Relaxed structures from a DFT study of SiH2N(CH3)2 adsorbed on Co/Si-terminated CoSi(100)

They can include metastable forms and reference structures, such as a clean host or a free molecule. Learned potentials proposed many of the starting structures, and made any amorphous part.

A slab (C2Co48H8NSi49), relaxed in rev-vdW-DF2 with the first 48 atoms held:
108
Lattice="12.4992 0 0 -3.1248 9.3744 0 0 0 25" pbc="T T F"
Co 0 2.219 6
Co 6.25 2.219 6
Co 3.125 5.344 6
Co 9.374 5.344 6
Co 0 8.469 6
Co 6.25 8.469 6
Si 0.983 0 6.055
Si 7.232 0 6.055
Si 4.107 3.125 6.055
Si 10.357 3.125 6.055
Si 0.983 6.25 6.055
Si 7.232 6.25 6.055
Si 4.687 0.58 6.874
Si 10.937 0.58 6.874
Co 2.468 1.562 6.929
Co 8.718 1.562 6.929
Si 1.562 3.704 6.874
Si 7.812 3.704 6.874
Co -0.657 4.687 6.929
Co 5.593 4.687 6.929
Si -1.562 6.829 6.874
Si 4.687 6.829 6.874
Co 2.468 7.812 6.929
Co 8.718 7.812 6.929
Co 4.687 2.468 8.21
Co 10.937 2.468 8.21
Co 1.562 5.593 8.21
Co 7.812 5.593 8.21
Co -1.562 8.718 8.21
Co 4.687 8.718 8.21
Si 0.58 1.562 8.264
Si 6.829 1.562 8.264
Si 3.704 4.687 8.264
Si 9.954 4.687 8.264
Si 0.58 7.812 8.264
Si 6.829 7.812 8.264
Co 5.344 0 9.139
Co 11.594 0 9.139
Si 3.125 0.983 9.084
Si 9.374 0.983 9.084
Co 2.219 3.125 9.139
Co 8.469 3.125 9.139
Si 0 4.107 9.084
Si 6.25 4.107 9.084
Co -0.906 6.25 9.139
Co 5.344 6.25 9.139
Si 3.125 7.232 9.084
Si 9.374 7.232 9.084
Co 0.012 2.216 10.428
Co 6.26 2.216 10.426
Co 3.136 5.332 10.424
Co 9.384 5.359 10.438
Co 0.011 8.464 10.422
Co 6.27 8.466 10.428
Si 4.113 3.119 10.497
Si 10.359 3.145 10.474
Si 0.98 6.247 10.491
Si 7.238 6.257 10.507
Si -2.134 9.372 10.492
Si 4.1 9.367 10.479
Si 4.698 0.566 11.304
Si 10.97 0.586 11.289
Co 2.504 1.533 11.306
Co 8.714 1.57 11.283
Si 1.571 3.692 11.3
Si 7.834 3.69 11.329
Co 5.624 4.644 11.32
Co -0.645 4.666 11.313
Si -1.56 6.835 11.312
Si 4.698 6.786 11.3
Co 2.478 7.777 11.309
Co 8.718 7.833 11.371
Co 4.755 2.486 12.629
Co 11.034 2.497 12.619
Co 1.609 5.613 12.603
Co 7.85 5.583 12.635
Co -1.525 8.745 12.625
Co 4.69 8.674 12.577
Si 0.633 1.526 12.803
Si 3.731 4.664 12.839
Si 9.969 4.715 12.818
Si 6.863 1.543 12.872
Si 6.88 7.736 12.887
Si 0.606 7.796 12.851
Si 9.36 0.787 13.252
Co 2.215 3.068 13.401
Co -0.931 6.215 13.414
Co 5.342 6.163 13.423
Co 2.216 9.314 13.4
Si 3.227 0.945 13.48
Si 6.367 4.043 13.493
Si 0.113 4.088 13.471
Si 3.203 7.162 13.478
Si 9.448 7.245 13.535
Co 11.5 0.015 13.565
Co 8.612 2.944 13.558
Si 10.494 2.541 14.808
H 8.768 2.967 15.133
N 11.138 0.896 15.461
H 0.611 1.69 15.633
H 6.111 9.358 15.798
H 10.991 3.491 15.865
C -0.104 1.095 16.221
C 10.196 0.131 16.313
H 0.351 0.115 16.43
H 7.499 8.516 16.535
H -0.301 1.619 17.173
H 10.011 0.665 17.264

A slab (C2Co48H8NSi49), relaxed in rev-vdW-DF2 with the first 48 atoms held:
108
Lattice="12.4992 0 0 -3.1248 9.3744 0 0 0 25" pbc="T T F"
Co 0 2.219 6
Co 6.25 2.219 6
Co 3.125 5.344 6
Co 9.374 5.344 6
Co 0 8.469 6
Co 6.25 8.469 6
Si 0.983 0 6.055
Si 7.232 0 6.055
Si 4.107 3.125 6.055
Si 10.357 3.125 6.055
Si 0.983 6.25 6.055
Si 7.232 6.25 6.055
Si 4.687 0.58 6.874
Si 10.937 0.58 6.874
Co 2.468 1.562 6.929
Co 8.718 1.562 6.929
Si 1.562 3.704 6.874
Si 7.812 3.704 6.874
Co -0.657 4.687 6.929
Co 5.593 4.687 6.929
Si -1.562 6.829 6.874
Si 4.687 6.829 6.874
Co 2.468 7.812 6.929
Co 8.718 7.812 6.929
Co 4.687 2.468 8.21
Co 10.937 2.468 8.21
Co 1.562 5.593 8.21
Co 7.812 5.593 8.21
Co -1.562 8.718 8.21
Co 4.687 8.718 8.21
Si 0.58 1.562 8.264
Si 6.829 1.562 8.264
Si 3.704 4.687 8.264
Si 9.954 4.687 8.264
Si 0.58 7.812 8.264
Si 6.829 7.812 8.264
Co 5.344 0 9.139
Co 11.594 0 9.139
Si 3.125 0.983 9.084
Si 9.374 0.983 9.084
Co 2.219 3.125 9.139
Co 8.469 3.125 9.139
Si 0 4.107 9.084
Si 6.25 4.107 9.084
Co -0.906 6.25 9.139
Co 5.344 6.25 9.139
Si 3.125 7.232 9.084
Si 9.374 7.232 9.084
Co -0.009 2.21 10.444
Co 6.263 2.214 10.43
Co 3.132 5.342 10.42
Co 9.386 5.349 10.436
Co 0.022 8.461 10.417
Co 6.26 8.473 10.425
Si 7.231 0.003 10.49
Si 4.108 3.127 10.485
Si 10.349 3.115 10.52
Si 0.982 6.248 10.493
Si 7.235 6.263 10.499
Si -2.136 9.369 10.482
Si 4.692 0.568 11.306
Si 10.946 0.579 11.301
Co 2.499 1.535 11.29
Co 8.742 1.546 11.318
Si 1.563 3.695 11.299
Si 7.805 3.724 11.285
Co -0.648 4.633 11.34
Co 5.599 4.673 11.292
Si -1.54 6.804 11.299
Si 4.688 6.819 11.298
Co 2.488 7.792 11.31
Co 8.727 7.812 11.346
Co 4.715 2.501 12.605
Co 1.606 5.613 12.602
Co 7.858 5.646 12.627
Co -1.485 8.716 12.58
Co 4.711 8.729 12.61
Si 0.675 1.513 12.784
Si 6.823 1.569 12.818
Co 10.95 2.389 12.78
Si 3.729 4.68 12.845
Si 9.994 4.671 12.873
Si 0.626 7.797 12.854
Si 6.857 7.813 12.859
Co 2.203 3.072 13.401
Co 8.417 3.124 13.355
Si 6.316 4.102 13.439
Co -0.894 6.192 13.406
Co 5.326 6.215 13.407
Co 2.21 9.331 13.421
Si 9.263 0.89 13.493
Si 3.219 0.952 13.483
Si 0.104 4.074 13.501
Si 3.205 7.192 13.474
Si 9.51 7.169 13.477
Co 8.568 9.276 13.474
Si 11.233 1.54 14.877
H 8.665 9.27 15.04
N 9.48 1.074 15.443
H 8.821 3.109 15.398
H 6.725 8.394 15.819
H 7.622 1.921 16.045
C 8.688 2.186 16.01
H -0.604 2.126 16.087
H 5.122 8.985 16.345
C 6.191 9.236 16.277
H 9.043 2.422 17.028
H 9.716 0.044 17.288

A slab (C2Co48H8NSi49), relaxed in rev-vdW-DF2 with the first 48 atoms held:
108
Lattice="12.4992 0 0 -3.1248 9.3744 0 0 0 25" pbc="T T F"
Co 0 2.219 6
Co 6.25 2.219 6
Co 3.125 5.344 6
Co 9.374 5.344 6
Co 0 8.469 6
Co 6.25 8.469 6
Si 0.983 0 6.055
Si 7.232 0 6.055
Si 4.107 3.125 6.055
Si 10.357 3.125 6.055
Si 0.983 6.25 6.055
Si 7.232 6.25 6.055
Si 4.687 0.58 6.874
Si 10.937 0.58 6.874
Co 2.468 1.562 6.929
Co 8.718 1.562 6.929
Si 1.562 3.704 6.874
Si 7.812 3.704 6.874
Co -0.657 4.687 6.929
Co 5.593 4.687 6.929
Si -1.562 6.829 6.874
Si 4.687 6.829 6.874
Co 2.468 7.812 6.929
Co 8.718 7.812 6.929
Co 4.687 2.468 8.21
Co 10.937 2.468 8.21
Co 1.562 5.593 8.21
Co 7.812 5.593 8.21
Co -1.562 8.718 8.21
Co 4.687 8.718 8.21
Si 0.58 1.562 8.264
Si 6.829 1.562 8.264
Si 3.704 4.687 8.264
Si 9.954 4.687 8.264
Si 0.58 7.812 8.264
Si 6.829 7.812 8.264
Co 5.344 0 9.139
Co 11.594 0 9.139
Si 3.125 0.983 9.084
Si 9.374 0.983 9.084
Co 2.219 3.125 9.139
Co 8.469 3.125 9.139
Si 0 4.107 9.084
Si 6.25 4.107 9.084
Co -0.906 6.25 9.139
Co 5.344 6.25 9.139
Si 3.125 7.232 9.084
Si 9.374 7.232 9.084
Co 0.014 2.218 10.422
Co 6.257 2.215 10.422
Co 3.147 5.344 10.423
Co 9.39 5.352 10.43
Co -0.008 8.46 10.439
Co 6.259 8.465 10.424
Si 4.108 3.124 10.494
Si 10.358 3.128 10.471
Si 0.989 6.253 10.492
Si 7.232 6.26 10.495
Si -2.151 9.358 10.525
Si 4.106 9.371 10.494
Si 4.689 0.564 11.303
Si 10.932 0.579 11.297
Co 2.48 1.511 11.333
Co 8.721 1.546 11.293
Si 1.591 3.699 11.286
Si 7.811 3.692 11.3
Co -0.631 4.657 11.305
Co 5.612 4.667 11.312
Si -1.54 6.828 11.297
Si 4.698 6.825 11.308
Co 2.488 7.786 11.311
Co 8.73 7.803 11.353
Co 4.734 2.486 12.604
Co 10.964 2.508 12.582
Co 1.636 5.606 12.601
Co 7.84 5.598 12.608
Co 4.745 8.75 12.619
Si 0.589 1.611 12.774
Si 6.859 1.555 12.847
Si 9.98 4.644 12.8
Co -1.535 8.685 12.767
Si 3.753 4.672 12.863
Si 0.635 7.781 12.874
Si 6.87 7.817 12.871
Co 2.225 3.069 13.392
Co 8.45 3.084 13.43
Si 0.127 4.046 13.442
Co -0.864 6.148 13.376
Co 5.345 6.211 13.412
Co 2.22 9.323 13.404
Co 11.584 0.033 13.464
Si 3.237 0.942 13.491
Si 9.442 0.984 13.452
Si 6.329 4.068 13.478
Si 9.417 7.02 13.466
Si 3.232 7.206 13.483
Si -2.386 8.977 14.869
H 11.642 0.183 15.05
H -0.815 6.532 15.281
N 9.651 7.217 15.421
H 10.485 5.326 15.942
C -1.733 6.388 15.917
H 7.629 7.633 15.891
H 1.373 0.236 16.072
H 8.185 5.994 16.335
C 8.469 7.057 16.297
H -1.432 6.714 16.928
H 8.7 7.411 17.315

A slab (C2Co48H8NSi49), relaxed in rev-vdW-DF2 with the first 48 atoms held:
108
Lattice="12.4992 0 0 -3.1248 9.3744 0 0 0 25" pbc="T T F"
Co 0 2.219 6
Co 6.25 2.219 6
Co 3.125 5.344 6
Co 9.374 5.344 6
Co 0 8.469 6
Co 6.25 8.469 6
Si 0.983 0 6.055
Si 7.232 0 6.055
Si 4.107 3.125 6.055
Si 10.357 3.125 6.055
Si 0.983 6.25 6.055
Si 7.232 6.25 6.055
Si 4.687 0.58 6.874
Si 10.937 0.58 6.874
Co 2.468 1.562 6.929
Co 8.718 1.562 6.929
Si 1.562 3.704 6.874
Si 7.812 3.704 6.874
Co -0.657 4.687 6.929
Co 5.593 4.687 6.929
Si -1.562 6.829 6.874
Si 4.687 6.829 6.874
Co 2.468 7.812 6.929
Co 8.718 7.812 6.929
Co 4.687 2.468 8.21
Co 10.937 2.468 8.21
Co 1.562 5.593 8.21
Co 7.812 5.593 8.21
Co -1.562 8.718 8.21
Co 4.687 8.718 8.21
Si 0.58 1.562 8.264
Si 6.829 1.562 8.264
Si 3.704 4.687 8.264
Si 9.954 4.687 8.264
Si 0.58 7.812 8.264
Si 6.829 7.812 8.264
Co 5.344 0 9.139
Co 11.594 0 9.139
Si 3.125 0.983 9.084
Si 9.374 0.983 9.084
Co 2.219 3.125 9.139
Co 8.469 3.125 9.139
Si 0 4.107 9.084
Si 6.25 4.107 9.084
Co -0.906 6.25 9.139
Co 5.344 6.25 9.139
Si 3.125 7.232 9.084
Si 9.374 7.232 9.084
Co 0.005 2.215 10.444
Co 6.261 2.21 10.424
Co 3.139 5.337 10.424
Co 9.378 5.338 10.406
Co 0.011 8.454 10.431
Co 6.263 8.488 10.43
Si 7.231 0.008 10.506
Si 4.115 3.113 10.498
Si 10.363 3.11 10.493
Si 0.987 6.248 10.491
Si 7.224 6.264 10.471
Si -2.138 9.367 10.495
Si 4.701 0.553 11.309
Si 10.946 0.592 11.318
Co 2.501 1.517 11.309
Si 1.6 3.694 11.277
Si 7.803 3.687 11.311
Co -0.632 4.673 11.317
Co 5.61 4.658 11.308
Si -1.541 6.819 11.319
Si 4.69 6.817 11.304
Co 2.478 7.774 11.324
Co 8.726 7.804 11.282
Co 8.732 1.568 11.362
Co 4.763 2.475 12.62
Si 9.909 4.733 12.612
Co 1.608 5.609 12.619
Co 7.824 5.632 12.577
Co -1.525 8.702 12.627
Co 4.72 8.726 12.614
Co 11.023 2.539 12.714
Si 0.655 1.508 12.854
Si 6.875 1.54 12.902
Si 3.752 4.673 12.854
Si 0.564 7.715 12.877
Si 6.862 7.802 12.856
Co 2.266 3.05 13.366
Si 0.191 3.995 13.399
Co 5.345 6.192 13.412
Si 9.395 7.235 13.432
Co 2.197 9.294 13.409
Co 8.446 9.357 13.42
Si 3.233 0.918 13.47
Si 9.45 0.893 13.478
Co 8.551 3.098 13.531
Si 6.35 4.079 13.474
Si 3.224 7.177 13.484
Co -1.034 6.045 13.615
Si 10.398 3.29 14.84
H 8.671 3.323 15.098
N -1.649 5.026 15.434
H 8.816 5.67 15.531
H 10.771 2.462 16.036
H 0.35 4.457 15.951
C 9.715 5.647 16.164
C -0.499 5.009 16.377
H 9.979 6.676 16.455
H -0.173 6.042 16.573
H 9.483 5.069 17.078
H -0.786 4.535 17.332

A slab (C2Co48H8NSi49), relaxed in rev-vdW-DF2 with the first 48 atoms held:
108
Lattice="12.4992 0 0 -3.1248 9.3744 0 0 0 25" pbc="T T F"
Co 0 2.219 6
Co 6.25 2.219 6
Co 3.125 5.344 6
Co 9.374 5.344 6
Co 0 8.469 6
Co 6.25 8.469 6
Si 0.983 0 6.055
Si 7.232 0 6.055
Si 4.107 3.125 6.055
Si 10.357 3.125 6.055
Si 0.983 6.25 6.055
Si 7.232 6.25 6.055
Si 4.687 0.58 6.874
Si 10.937 0.58 6.874
Co 2.468 1.562 6.929
Co 8.718 1.562 6.929
Si 1.562 3.704 6.874
Si 7.812 3.704 6.874
Co -0.657 4.687 6.929
Co 5.593 4.687 6.929
Si -1.562 6.829 6.874
Si 4.687 6.829 6.874
Co 2.468 7.812 6.929
Co 8.718 7.812 6.929
Co 4.687 2.468 8.21
Co 10.937 2.468 8.21
Co 1.562 5.593 8.21
Co 7.812 5.593 8.21
Co -1.562 8.718 8.21
Co 4.687 8.718 8.21
Si 0.58 1.562 8.264
Si 6.829 1.562 8.264
Si 3.704 4.687 8.264
Si 9.954 4.687 8.264
Si 0.58 7.812 8.264
Si 6.829 7.812 8.264
Co 5.344 0 9.139
Co 11.594 0 9.139
Si 3.125 0.983 9.084
Si 9.374 0.983 9.084
Co 2.219 3.125 9.139
Co 8.469 3.125 9.139
Si 0 4.107 9.084
Si 6.25 4.107 9.084
Co -0.906 6.25 9.139
Co 5.344 6.25 9.139
Si 3.125 7.232 9.084
Si 9.374 7.232 9.084
Co -0.001 2.21 10.438
Co 6.259 2.215 10.423
Co 3.135 5.337 10.423
Co 9.384 5.341 10.427
Co 0.017 8.466 10.421
Co 6.267 8.476 10.431
Si 0.989 0.001 10.491
Si 7.231 0.003 10.491
Si 4.109 3.119 10.494
Si 10.358 3.118 10.508
Si 0.983 6.247 10.492
Si 7.232 6.257 10.484
Si 4.699 0.569 11.305
Si 10.962 0.586 11.304
Co 2.495 1.534 11.309
Co 8.727 1.566 11.324
Si 1.572 3.69 11.3
Si 7.816 3.695 11.31
Co -0.638 4.647 11.322
Co 5.607 4.657 11.305
Si -1.546 6.83 11.286
Si 4.69 6.808 11.302
Co 2.482 7.783 11.311
Co 8.732 7.799 11.32
Co 4.75 2.491 12.622
Co 1.612 5.611 12.606
Co 7.835 5.609 12.598
Co -1.505 8.737 12.605
Co 4.716 8.715 12.597
Co 11.001 2.491 12.735
Si 9.952 4.723 12.75
Si 0.629 1.527 12.837
Si 3.733 4.671 12.84
Si 6.863 7.761 12.847
Si 6.866 1.548 12.869
Si 0.616 7.796 12.861
Si 9.425 0.848 13.374
Co 2.224 3.066 13.401
Co -0.916 6.204 13.381
Co 5.335 6.185 13.419
Co 2.221 9.323 13.404
Co 8.46 9.302 13.441
Si 3.23 0.945 13.479
Co 8.517 3.051 13.515
Si 0.124 4.066 13.474
Si 6.339 4.071 13.466
Si 3.213 7.184 13.479
Si 9.476 7.189 13.459
Si 10.246 2.936 14.958
H 8.555 3.242 15.096
H 11.62 0.091 15.277
H 10.79 4.182 15.608
H 0.056 1.534 15.886
C 11.676 0.915 16.104
H 6.016 9.369 16.08
N 10.47 1.673 16.18
C 9.343 0.898 16.694
H 8.431 1.507 16.712
H 11.852 0.327 17.02
H 9.562 0.564 17.722
